Relaxed surfaces of PbHfO3 (Pm-3m)

Miller indices refer to the conventional cell with roughly a = 4.2 Å. A slab's termination, or an adsorbate's site, needn't be the most stable one. Unless it was free, the lattice is the bulk crystal's, which may come from another functional.

A (100) slab (8 Hf, 24 O and 8 Pb atoms), relaxed in r2SCAN with the first 16 atoms held:
40
Lattice="4.1321 0 0 0 8.2641 0 0 0 31.5283" pbc="T T F"
O 2.066 0 13.698
O 0 2.066 13.698
Hf 2.066 2.066 13.698
O 2.066 4.132 13.698
O 0 6.198 13.698
Hf 2.066 6.198 13.698
Pb 0 0 15.764
O 2.066 2.066 15.764
Pb 0 4.132 15.764
O 2.066 6.198 15.764
O 2.066 0 17.83
O 0 2.066 17.83
Hf 2.066 2.066 17.83
O 2.066 4.132 17.83
O 0 6.198 17.83
Hf 2.066 6.198 17.83
O 2.066 6.666 7.528
Pb 0 7.784 7.56
O 2.066 4.047 9.309
O 0 1.794 9.411
Hf 2.066 6.016 9.448
O 0 6.417 9.484
Hf 2.066 2.087 9.707
O 2.066 8.249 9.873
Pb 0 8.163 11.259
O 2.066 2.299 11.617
O 2.066 5.952 11.583
Pb 0 4.238 11.897
Pb 0 0.106 19.632
O 2.066 1.82 19.945
O 2.066 6.431 19.912
Pb 0 4.031 20.27
O 2.066 4.117 21.655
Hf 2.066 6.22 21.821
O 0 2.285 22.044
Hf 2.066 1.884 22.08
O 0 5.926 22.117
O 2.066 8.179 22.219
O 2.066 2.534 24
Pb 0 3.652 23.968

A (100) slab (4 Hf, 12 O and 4 Pb atoms), relaxed in r2SCAN with the first 10 atoms held:
20
Lattice="4.1321 0 0 0 4.1321 0 0 0 29.4622" pbc="T T F"
Pb 0 0 11.632
O 2.066 2.066 11.632
O 2.066 0 13.698
O 0 2.066 13.698
Hf 2.066 2.066 13.698
Pb 0 0 15.764
O 2.066 2.066 15.764
O 2.066 0 17.83
O 0 2.066 17.83
Hf 2.066 2.066 17.83
O 2.066 2.066 7.494
Pb 0 0 7.702
O 2.066 0 9.534
O 0 2.066 9.534
Hf 2.066 2.066 9.486
O 2.066 2.066 19.934
Pb 0 0 20.085
O 2.066 0 21.933
O 0 2.066 21.933
Hf 2.066 2.066 21.856

A (211) slab (7 Hf, 21 O and 7 Pb atoms), relaxed in r2SCAN with the first 13 atoms held:
35
Lattice="5.8436 0 0 0 7.1569 0 0 0 26.8084" pbc="T T F"
Hf 0 1.193 11.717
Pb 0 4.771 11.717
O 2.922 4.771 11.717
O 1.461 0 12.561
O 4.383 0 12.561
O 0 2.386 13.404
Pb 2.922 2.386 13.404
Hf 2.922 5.964 13.404
O 1.461 4.771 14.248
O 4.383 4.771 14.248
Pb 0 0 15.091
O 2.922 0 15.091
Hf 0 3.578 15.091
O 5.311 7.114 7.189
Pb 4.961 2.068 7.324
O 3.18 2.09 8.52
Hf 0.026 5.851 8.573
O 1.717 4.894 8.857
O 4.604 4.542 9.221
Hf 2.902 3.649 9.939
O 5.843 7.022 10.105
Pb 2.94 0.441 10.171
O 1.42 2.391 10.773
O 4.197 2.288 11.062
O 4.197 2.483 15.747
O 1.42 2.381 16.035
Pb 2.94 4.33 16.637
O 5.843 4.906 16.703
Hf 2.902 1.122 16.869
O 4.604 0.23 17.588
O 1.717 7.034 17.951
Hf 0.026 6.077 18.235
O 3.18 2.682 18.289
Pb 4.961 2.703 19.484
O 5.311 4.815 19.62

A (210) slab (12 Hf, 36 O and 12 Pb atoms), relaxed in r2SCAN with the first 24 atoms held:
60
Lattice="8.2641 0 0 0 9.2396 0 0 0 26.0875" pbc="T T F"
Pb 0 1.848 11.196
Pb 4.132 1.848 11.196
O 2.066 6.468 11.196
O 6.198 6.468 11.196
O 2.066 0 12.12
O 6.198 0 12.12
O 0 4.62 12.12
Hf 2.066 4.62 12.12
O 4.132 4.62 12.12
Hf 6.198 4.62 12.12
O 2.066 2.772 13.044
O 6.198 2.772 13.044
Pb 0 7.392 13.044
Pb 4.132 7.392 13.044
O 0 0.924 13.968
Hf 2.066 0.924 13.968
O 4.132 0.924 13.968
Hf 6.198 0.924 13.968
O 2.066 5.544 13.968
O 6.198 5.544 13.968
Pb 0 3.696 14.892
Pb 4.132 3.696 14.892
O 2.066 8.316 14.892
O 6.198 8.316 14.892
O 1.832 4.645 7.59
Pb 3.363 6.072 7.786
Pb 0 9.003 7.91
O 8.132 2.745 8.19
O 4.149 2.925 8.151
Hf 2.086 2.837 8.504
O 1.678 7.318 8.475
O 6.822 7.311 8.507
Hf 6.141 2.648 8.597
O 1.997 0.883 9.106
O 6.156 0.831 9.151
Pb 0.068 5.685 9.191
Hf 6.155 8.215 10.245
O 2.067 3.47 10.32
O 6.17 3.467 10.325
Hf 2.129 8.338 10.29
O 4.133 8.374 10.278
O 0.011 8.662 10.308
O 2.038 2.076 15.763
O 6.199 2.074 15.767
O 4.144 6.121 15.779
O 0.001 6.409 15.81
Hf 6.261 6.445 15.797
Hf 2.023 6.569 15.843
O 2.024 4.713 16.937
Pb 4.2 9.099 16.896
O 6.129 4.661 16.981
Hf 2.009 2.896 17.491
Hf 6.218 2.707 17.583
O 2.69 7.473 17.581
O 5.81 7.465 17.612
O 0.017 2.618 17.936
O 4 2.799 17.898
Pb 4.132 5.78 18.178
Pb 7.495 8.711 18.302
O 5.964 0.899 18.497

A (310) slab (16 Hf, 48 O and 16 Pb atoms), relaxed in r2SCAN with the first 36 atoms held:
80
Lattice="8.2641 0 0 0 13.0667 0 0 0 25.4534" pbc="T T F"
Pb 0 1.307 10.767
Pb 4.132 1.307 10.767
O 0 7.84 10.767
Hf 2.066 7.84 10.767
O 4.132 7.84 10.767
Hf 6.198 7.84 10.767
O 2.066 5.88 11.42
O 6.198 5.88 11.42
O 2.066 12.413 11.42
O 6.198 12.413 11.42
O 0 3.92 12.073
Hf 2.066 3.92 12.073
O 4.132 3.92 12.073
Hf 6.198 3.92 12.073
Pb 0 10.453 12.073
Pb 4.132 10.453 12.073
O 2.066 1.96 12.727
O 6.198 1.96 12.727
O 2.066 8.493 12.727
O 6.198 8.493 12.727
O 0 0 13.38
Hf 2.066 0 13.38
O 4.132 0 13.38
Hf 6.198 0 13.38
Pb 0 6.533 13.38
Pb 4.132 6.533 13.38
O 2.066 4.573 14.033
O 6.198 4.573 14.033
O 2.066 11.107 14.033
O 6.198 11.107 14.033
Pb 0 2.613 14.687
Pb 4.132 2.613 14.687
O 0 9.147 14.687
Hf 2.066 9.147 14.687
O 4.132 9.147 14.687
Hf 6.198 9.147 14.687
O 2.066 10.54 7.749
O 6.198 4.545 7.832
O 0.059 2.654 7.979
O 4.073 2.654 7.979
Hf 2.066 2.419 8.336
Hf 6.198 2.551 8.259
Pb 0.313 9.23 8.252
Pb 3.819 9.23 8.252
O 6.198 0.562 8.717
O 2.066 7.771 8.668
O 2.066 0.592 8.825
O 6.198 7.024 8.845
Pb 4.514 5.537 8.953
Pb 7.882 5.537 8.953
O 4.156 11.546 9.412
O 8.24 11.546 9.412
Hf 2.066 11.71 9.436
Hf 6.198 11.785 9.583
O 2.066 3.051 10.142
O 6.198 9.791 10.053
O 6.198 2.982 10.156
O 2.066 9.899 10.436
O 6.198 7.087 15.017
O 2.066 0.938 15.297
O 6.198 0.869 15.311
O 2.066 7.196 15.401
Hf 2.066 5.202 15.871
Hf 6.198 5.277 16.017
O 0.024 5.441 16.041
O 4.108 5.441 16.041
Pb 0.382 11.45 16.5
Pb 3.75 11.45 16.5
O 6.198 3.328 16.629
O 2.066 9.963 16.609
O 2.066 3.358 16.736
O 6.198 9.216 16.786
Hf 6.198 1.501 17.117
Hf 2.066 1.369 17.194
Pb 4.445 7.756 17.201
Pb 7.951 7.756 17.201
O 4.191 1.266 17.475
O 8.205 1.266 17.475
O 2.066 12.442 17.622
O 6.198 6.447 17.705

A (210) slab (18 Hf, 54 O and 18 Pb atoms), relaxed in r2SCAN with the first 34 atoms held:
90
Lattice="8.2641 0 0 0 9.2396 0 0 0 31.6312" pbc="T T F"
O 2.066 2.772 13.044
O 6.198 2.772 13.044
Pb 0 7.392 13.044
Pb 4.132 7.392 13.044
O 0 0.924 13.968
Hf 2.066 0.924 13.968
O 4.132 0.924 13.968
Hf 6.198 0.924 13.968
O 2.066 5.544 13.968
O 6.198 5.544 13.968
Pb 0 3.696 14.892
Pb 4.132 3.696 14.892
O 2.066 8.316 14.892
O 6.198 8.316 14.892
O 2.066 1.848 15.816
O 6.198 1.848 15.816
O 0 6.468 15.816
Hf 2.066 6.468 15.816
O 4.132 6.468 15.816
Hf 6.198 6.468 15.816
Pb 0 0 16.74
Pb 4.132 0 16.74
O 2.066 4.62 16.74
O 6.198 4.62 16.74
O 0 2.772 17.664
Hf 2.066 2.772 17.664
O 4.132 2.772 17.664
Hf 6.198 2.772 17.664
O 2.066 7.392 17.664
O 6.198 7.392 17.664
O 2.066 0.924 18.587
O 6.198 0.924 18.587
Pb 0 5.544 18.587
Pb 4.132 5.544 18.587
O 1.784 4.581 7.551
Pb 3.322 6.013 7.658
Pb 8.26 9.088 7.925
O 4.158 2.987 8.134
O 8.114 2.625 8.259
Hf 2.121 2.835 8.544
O 1.705 7.284 8.477
O 6.804 7.307 8.531
Hf 6.111 2.628 8.672
O 2.115 0.847 9.043
O 6.04 0.798 9.201
Pb 0.069 5.715 9.184
Hf 6.137 8.206 10.229
Hf 2.168 8.379 10.234
O 0.031 8.741 10.222
O 2.148 3.561 10.335
O 6.129 3.569 10.341
O 4.135 7.987 10.384
O 1.723 6.539 11.231
O 6.514 6.529 11.341
Pb 8.192 1.612 11.385
Pb 4.044 2.17 11.533
O 6.299 0.036 12.069
O 2.081 0.068 12.065
Hf 1.996 4.698 12.105
Hf 6.238 4.662 12.123
O 4.119 4.558 12.248
O 8.261 4.498 12.354
O 4.129 8.438 19.277
O 8.251 8.377 19.383
Hf 6.128 8.237 19.526
Hf 2.106 8.274 19.508
O 6.213 3.628 19.566
O 2.167 3.66 19.562
Pb 8.176 1.526 20.098
Pb 4.06 2.084 20.246
O 2.382 6.406 20.291
O 5.855 6.396 20.401
O 0.003 4.949 21.247
O 1.997 0.127 21.29
O 6.28 0.135 21.296
O 4.163 4.194 21.41
Hf 6.3 4.556 21.397
Hf 2.005 4.729 21.402
O 1.908 2.898 22.43
Pb 4.201 7.22 22.447
O 6.247 2.849 22.589
Hf 1.979 1.068 22.959
Hf 6.253 0.861 23.087
O 2.672 5.629 23.1
O 5.837 5.651 23.155
O 3.982 1.071 23.372
O 0.026 0.709 23.497
Pb 4.128 3.848 23.707
Pb 7.454 6.922 23.973
O 5.917 8.355 24.08

A (310) slab (24 Hf, 72 O and 24 Pb atoms), relaxed in r2SCAN with the first 44 atoms held:
120
Lattice="8.2641 0 0 0 13.0667 0 0 0 30.6801" pbc="T T F"
O 2.066 1.96 12.727
O 6.198 1.96 12.727
O 2.066 8.493 12.727
O 6.198 8.493 12.727
O 0 0 13.38
Hf 2.066 0 13.38
O 4.132 0 13.38
Hf 6.198 0 13.38
Pb 0 6.533 13.38
Pb 4.132 6.533 13.38
O 2.066 4.573 14.033
O 6.198 4.573 14.033
O 2.066 11.107 14.033
O 6.198 11.107 14.033
Pb 0 2.613 14.687
Pb 4.132 2.613 14.687
O 0 9.147 14.687
Hf 2.066 9.147 14.687
O 4.132 9.147 14.687
Hf 6.198 9.147 14.687
O 2.066 0.653 15.34
O 6.198 0.653 15.34
O 2.066 7.187 15.34
O 6.198 7.187 15.34
O 0 5.227 15.993
Hf 2.066 5.227 15.993
O 4.132 5.227 15.993
Hf 6.198 5.227 15.993
Pb 0 11.76 15.993
Pb 4.132 11.76 15.993
O 2.066 3.267 16.647
O 6.198 3.267 16.647
O 2.066 9.8 16.647
O 6.198 9.8 16.647
O 0 1.307 17.3
Hf 2.066 1.307 17.3
O 4.132 1.307 17.3
Hf 6.198 1.307 17.3
Pb 0 7.84 17.3
Pb 4.132 7.84 17.3
O 2.066 5.88 17.953
O 6.198 5.88 17.953
O 2.066 12.413 17.953
O 6.198 12.413 17.953
O 6.198 4.431 7.32
O 2.066 10.561 7.744
O 0.075 2.835 8.009
O 4.057 2.835 8.009
Pb 0.284 9.318 8.188
Pb 3.848 9.318 8.188
Hf 6.198 2.531 8.286
Pb 4.483 5.367 8.344
Pb 7.913 5.367 8.344
Hf 2.066 2.428 8.376
O 2.066 0.566 8.59
O 6.198 0.571 8.594
O 2.066 7.874 8.686
O 6.198 6.689 8.977
O 4.155 11.468 9.345
O 8.241 11.468 9.345
Hf 2.066 11.785 9.414
Hf 6.198 11.832 9.574
O 6.198 3.332 10.044
O 6.198 9.768 9.973
O 2.066 3.015 10.202
O 2.066 9.977 10.54
Hf 2.066 7.811 10.713
Hf 6.198 7.837 10.728
O 0.007 8.019 10.778
O 4.125 8.019 10.778
Pb 0.092 1.402 11.159
Pb 4.041 1.402 11.159
O 2.066 12.685 11.31
O 2.066 5.906 11.406
O 6.198 12.515 11.363
O 6.198 5.971 11.691
Pb 0.106 10.211 11.987
Pb 4.026 10.211 11.987
Hf 2.066 4.016 12.067
Hf 6.198 4.001 12.06
O 0.006 3.749 12.155
O 4.126 3.749 12.155
O 4.138 10.625 18.525
O 8.259 10.625 18.525
Hf 2.066 10.372 18.62
Hf 6.198 10.358 18.613
Pb 4.238 4.162 18.693
Pb 8.158 4.162 18.693
O 2.066 8.403 18.989
O 2.066 1.858 19.317
O 6.198 8.468 19.274
O 6.198 1.688 19.37
Pb 4.224 12.972 19.521
Pb 8.173 12.972 19.521
O 4.139 6.354 19.902
O 8.257 6.354 19.902
Hf 2.066 6.537 19.952
Hf 6.198 6.563 19.967
O 6.198 4.396 20.14
O 6.198 11.358 20.478
O 2.066 11.041 20.636
O 2.066 4.606 20.707
Hf 2.066 2.542 21.106
Hf 6.198 2.589 21.266
O 0.023 2.906 21.336
O 4.109 2.906 21.336
O 2.066 7.684 21.703
O 6.198 6.5 21.994
O 2.066 0.735 22.086
O 6.198 0.741 22.09
Pb 0.351 9.006 22.336
Pb 3.781 9.006 22.336
Hf 6.198 11.945 22.304
Hf 2.066 11.842 22.394
Pb 4.416 5.056 22.492
Pb 7.98 5.056 22.492
O 4.207 11.539 22.671
O 8.189 11.539 22.671
O 6.198 3.812 22.936
O 2.066 9.942 23.36

A (211) slab (10 Hf, 30 O and 10 Pb atoms), relaxed in r2SCAN with the first 18 atoms held:
50
Lattice="5.8436 0 0 0 7.1569 0 0 0 31.8691" pbc="T T F"
O 0 2.386 13.404
Pb 2.922 2.386 13.404
Hf 2.922 5.964 13.404
O 1.461 4.771 14.248
O 4.383 4.771 14.248
Pb 0 0 15.091
O 2.922 0 15.091
Hf 0 3.578 15.091
O 1.461 2.386 15.935
O 4.383 2.386 15.935
Hf 2.922 1.193 16.778
O 0 4.771 16.778
Pb 2.922 4.771 16.778
O 1.461 0 17.621
O 4.383 0 17.621
Pb 0 2.386 18.465
O 2.922 2.386 18.465
Hf 0 5.964 18.465
Pb 5.009 2.083 7.34
O 5.374 7.125 7.307
O 3.198 2.068 8.5
Hf 0.02 5.809 8.659
O 1.735 4.879 8.84
O 4.598 4.425 9.125
Hf 2.881 3.614 9.881
Pb 2.889 0.412 10.103
O 5.782 6.926 10.241
O 1.392 2.343 10.657
O 4.113 2.135 11.121
Hf 0.025 1.261 11.72
O 3.129 4.734 11.671
Pb 5.531 4.889 11.925
O 1.73 0.223 12.509
O 4.702 6.97 12.78
O 1.78 4.958 19.089
O 4.652 4.548 19.36
Pb 2.609 7.039 19.945
Hf 2.947 3.51 20.149
O 0.207 0.038 20.198
O 1.191 2.637 20.748
O 4.314 2.429 21.212
O 2.86 5.002 21.628
Pb 5.811 4.359 21.766
Hf 5.802 1.157 21.988
O 1.677 0.347 22.745
O 4.657 7.049 23.029
Hf 2.942 6.119 23.21
O 0.276 2.703 23.369
Pb 2.088 2.688 24.529
O 2.452 4.803 24.562

A (100) slab (6 Hf, 18 O and 6 Pb atoms), relaxed in r2SCAN with the first 10 atoms held:
30
Lattice="4.1321 0 0 0 4.1321 0 0 0 37.7264" pbc="T T F"
Pb 0 0 15.764
O 2.066 2.066 15.764
O 2.066 0 17.83
O 0 2.066 17.83
Hf 2.066 2.066 17.83
Pb 0 0 19.896
O 2.066 2.066 19.896
O 2.066 0 21.962
O 0 2.066 21.962
Hf 2.066 2.066 21.962
O 2.066 2.066 7.499
Pb 0 0 7.722
O 2.066 0 9.545
O 0 2.066 9.545
Hf 2.066 2.066 9.484
O 2.066 2.066 11.636
Pb 0 0 11.704
O 2.066 0 13.696
O 0 2.066 13.696
Hf 2.066 2.066 13.682
O 2.066 2.066 24.036
Pb 0 0 24.074
O 2.066 0 26.092
O 0 2.066 26.092
Hf 2.066 2.066 26.062
O 2.066 2.066 28.184
Pb 0 0 28.352
Hf 2.066 2.066 30.103
O 2.066 0 30.185
O 0 2.066 30.185
